Relaxed structures: I4/mmm NbPd3(001) on Pm-3m SrTiO3(100)

1 cell of NbPd3(001) on 1 of SrTiO3(100), with [010] along [010]; the film is strained by +0.1% and +0.1% in the plane and +0.0% along its normal. The learned potential PET-MAD placed the film on the substrate, for up to three pairs of terminations. DFT then relaxed up to 6 Å on each side of the interface, with the rest of the substrate held and the rest of the film rigid, and the same atoms of each slab alone.

The interface (3 Nb, 15 O, 9 Pd, 5 Sr and 5 Ti atoms), relaxed in r2SCAN+rVV10:
37
Lattice="3.902 0 0 0 3.902 0 0 0 43.2" pbc="T T F"
O 1.989 0.034 6.707
O 0.046 1.979 6.713
Ti 1.89 1.905 6.801
Sr 3.867 3.886 8.541
O 1.97 1.957 8.642
O 1.979 0.001 10.592
Ti 1.908 1.948 10.609
O 0.022 1.952 10.592
Sr 0 0 12.531
O 1.951 1.951 12.531
O 1.951 0 14.482
O 0 1.951 14.482
Ti 1.951 1.951 14.482
Sr 0 0 16.433
O 1.951 1.951 16.433
O 1.951 0 18.384
O 0 1.951 18.384
Ti 1.951 1.951 18.384
Sr 0 0 20.284
O 1.952 1.95 20.366
O 0.002 1.95 22.312
Ti 1.952 1.95 22.269
O 1.953 3.901 22.312
Sr 0.002 3.901 23.987
O 1.954 1.95 24.43
Nb 1.954 1.949 26.461
Pd 0.004 3.9 26.771
Pd 0.004 1.949 28.656
Pd 1.955 3.9 28.656
Pd 1.955 1.948 30.628
Nb 0.004 3.9 30.634
Pd 0.004 1.948 32.614
Pd 1.956 3.899 32.614
Nb 1.957 1.952 34.64
Pd 0.001 3.901 34.619
Pd 0.004 1.95 36.484
Pd 1.955 3.901 36.483

The strained slab of I4/mmm NbPd3(001) alone (3 Nb and 9 Pd atoms), relaxed in r2SCAN+rVV10:
12
Lattice="3.902 0 0 0 3.902 0 0 0 23.04" pbc="T T F"
Pd 0.005 3.897 6.584
Nb 1.957 1.946 6.66
Pd 0.006 1.945 8.577
Pd 1.957 3.896 8.576
Pd 1.956 1.945 10.595
Nb 0.006 3.896 10.618
Pd 0.006 1.944 12.57
Pd 1.957 3.895 12.57
Nb 1.959 1.948 14.596
Pd 0.003 3.897 14.575
Pd 0.006 1.946 16.44
Pd 1.957 3.897 16.44

The interface (3 Nb, 15 O, 9 Pd, 5 Sr and 5 Ti atoms), relaxed in r2SCAN+rVV10:
37
Lattice="3.902 0 0 0 3.902 0 0 0 43.2" pbc="T T F"
O 1.948 1.948 6.816
Sr 0.004 0.002 7.024
Ti 1.952 1.952 8.716
O 3.901 1.949 8.762
O 1.95 3.9 8.761
O 1.95 1.949 10.727
Sr 0.002 0.001 10.77
O 1.951 0 12.662
O 0 1.951 12.662
Ti 1.951 1.951 12.662
Sr 0 0 14.613
O 1.951 1.951 14.613
O 1.951 0 16.564
O 0 1.951 16.564
Ti 1.951 1.951 16.564
Sr 0 0 18.515
O 1.951 1.951 18.515
Ti 1.952 1.949 20.444
O 1.95 0.001 20.47
O 3.901 1.952 20.494
O 1.95 1.955 22.432
Sr 0 3.9 22.376
O 1.95 0.004 24.242
Ti 1.95 1.947 24.345
O 3.901 1.956 24.631
Pd 1.949 0.001 26.444
Nb 3.901 1.954 26.685
Pd 3.9 0.002 28.533
Pd 1.949 1.953 28.58
Nb 1.95 0.003 30.601
Pd 3.9 1.954 30.575
Pd 3.901 0.003 32.556
Pd 1.949 1.954 32.556
Pd 1.946 0.005 34.56
Nb 0 1.957 34.581
Pd 3.9 0.005 36.425
Pd 1.95 1.956 36.425

The interface (3 Nb, 15 O, 9 Pd, 5 Sr and 5 Ti atoms), relaxed in r2SCAN+rVV10:
37
Lattice="3.902 0 0 0 3.902 0 0 0 43.2" pbc="T T F"
O 1.948 1.948 6.794
Sr 0.004 0.002 7.003
O 3.901 1.949 8.74
Ti 1.952 1.952 8.695
O 1.95 3.9 8.739
Sr 0.002 0.001 10.748
O 1.95 1.949 10.706
O 1.951 0 12.641
O 0 1.951 12.641
Ti 1.951 1.951 12.641
Sr 0 0 14.592
O 1.951 1.951 14.592
O 1.951 0 16.543
O 0 1.951 16.543
Ti 1.951 1.951 16.543
Sr 0 0 18.494
O 1.951 1.951 18.494
Ti 1.951 1.952 20.432
O 3.902 1.951 20.438
O 1.951 3.902 20.438
Sr 0 0.001 22.421
O 1.95 1.95 22.388
O 3.901 1.949 24.265
Ti 1.951 1.953 24.291
O 1.95 3.9 24.265
Pd 1.948 0 26.509
Pd 3.899 1.951 26.509
Nb 3.899 0 28.392
Pd 1.948 1.951 28.436
Pd 1.948 0 30.442
Pd 3.899 1.951 30.442
Pd 3.901 0 32.425
Nb 1.946 1.951 32.389
Pd 0.001 1.95 34.425
Pd 1.95 3.901 34.424
Nb 3.9 0.003 36.334
Pd 1.948 1.954 36.397

The strained slab of I4/mmm NbPd3(001) alone (3 Nb and 9 Pd atoms), relaxed in r2SCAN+rVV10:
12
Lattice="3.902 0 0 0 3.902 0 0 0 23.04" pbc="T T F"
Pd 3.894 1.949 6.598
Pd 1.943 3.9 6.598
Pd 1.943 1.95 8.442
Nb 3.894 3.9 8.461
Pd 3.894 1.949 10.486
Pd 1.943 3.9 10.486
Nb 1.941 1.949 12.432
Pd 3.896 3.9 12.468
Pd 3.897 1.948 14.467
Pd 1.945 3.899 14.466
Nb 3.895 0.001 16.377
Pd 1.942 1.951 16.439
